Relaxed structures: Nb(110) on C-ended Ti3AlC(111) (antiperovskite structure)

The metal film is strained to fit the substrate, and the learned potential PET-MAD placed it. DFT then relaxed the substrate's upper half and the film's two nearest planes, with the rest of the film rigid.

The substrate's slab alone (12 Al, 12 C and 36 Ti atoms), relaxed in r2SCAN+rVV10:
60
Lattice="5.8837 0 0 2.9418 15.2862 0 0 0 28.0004" pbc="T T F"
Al 2.941 1.698 5.5
Al 5.883 6.793 5.5
Al 2.941 11.889 5.5
Ti 5.882 1.68 5.652
Ti 1.485 4.254 5.651
Ti 4.396 4.254 5.651
Ti 2.941 6.775 5.652
Ti 4.427 9.35 5.651
Ti 7.338 9.35 5.651
Ti 5.882 11.871 5.652
Ti 4.396 14.445 5.651
Ti 7.369 14.445 5.651
C 5.883 3.397 6.771
C 2.941 8.492 6.771
C 5.883 13.588 6.771
Al 0 -0.001 7.977
Ti 1.469 2.549 7.992
Ti 4.416 2.549 7.993
Al 2.942 5.095 7.977
Ti 5.884 5.093 7.992
Ti 1.474 7.644 7.993
Ti 4.411 7.644 7.992
Ti 2.942 10.188 7.992
Al 5.884 10.19 7.977
Ti 4.416 12.74 7.993
Ti 7.353 12.74 7.992
Ti 5.884 15.284 7.992
C 2.942 1.698 9.193
C 5.884 6.794 9.193
C 2.942 11.889 9.193
Ti 1.459 0.842 10.382
Ti 4.425 0.842 10.382
Ti 2.942 3.41 10.382
Al 5.884 3.397 10.403
Ti 1.483 5.938 10.382
Ti 4.401 5.938 10.382
Al 2.942 8.492 10.403
Ti 5.884 8.506 10.382
Ti 4.425 11.033 10.382
Ti 7.343 11.033 10.382
Ti 2.942 13.601 10.382
Al 5.884 13.588 10.403
C 0 0 11.637
C 2.942 5.095 11.637
C 5.883 10.191 11.637
Al 2.942 1.698 12.724
Al 5.883 6.794 12.724
Al 2.942 11.889 12.724
Ti 5.883 1.705 12.862
Ti 1.464 4.242 12.861
Ti 4.419 4.242 12.861
Ti 2.942 6.801 12.862
Ti 4.406 9.337 12.861
Ti 7.361 9.337 12.861
Ti 5.883 11.896 12.862
Ti 4.419 14.433 12.861
Ti 7.348 14.433 12.861
C 5.883 3.397 13.809
C 2.941 8.492 13.809
C 5.883 13.587 13.809

The strained film alone (48 Nb atoms), relaxed in r2SCAN+rVV10:
48
Lattice="5.8837 0 0 2.9418 15.2862 0 0 0 28.0004" pbc="T T F"
Nb 3.179 1.787 15.922
Nb 6.121 1.787 15.922
Nb 2.198 4.335 15.922
Nb 5.14 4.335 15.922
Nb 4.16 6.883 15.922
Nb 7.101 6.883 15.922
Nb 3.179 9.43 15.922
Nb 6.121 9.43 15.922
Nb 5.14 11.978 15.922
Nb 8.082 11.978 15.922
Nb 4.16 14.526 15.922
Nb 7.101 14.526 15.922
Nb 2.2 0.513 18.204
Nb 5.142 0.513 18.204
Nb 1.219 3.061 18.204
Nb 4.161 3.061 18.204
Nb 3.18 5.609 18.204
Nb 6.122 5.609 18.204
Nb 2.2 8.156 18.204
Nb 5.142 8.156 18.204
Nb 4.161 10.704 18.204
Nb 7.103 10.704 18.204
Nb 3.18 13.252 18.204
Nb 6.122 13.252 18.204
Nb 3.182 1.787 20.565
Nb 6.124 1.787 20.565
Nb 2.202 4.335 20.565
Nb 5.143 4.335 20.565
Nb 4.163 6.883 20.565
Nb 7.105 6.883 20.565
Nb 3.182 9.43 20.565
Nb 6.124 9.43 20.565
Nb 5.143 11.978 20.565
Nb 8.085 11.978 20.565
Nb 4.163 14.526 20.565
Nb 7.105 14.526 20.565
Nb 2.202 0.513 22.895
Nb 5.144 0.513 22.895
Nb 1.221 3.061 22.895
Nb 4.163 3.061 22.895
Nb 3.182 5.609 22.895
Nb 6.124 5.609 22.895
Nb 2.202 8.156 22.895
Nb 5.143 8.156 22.895
Nb 4.163 10.704 22.895
Nb 7.105 10.704 22.895
Nb 3.182 13.252 22.895
Nb 6.124 13.252 22.895
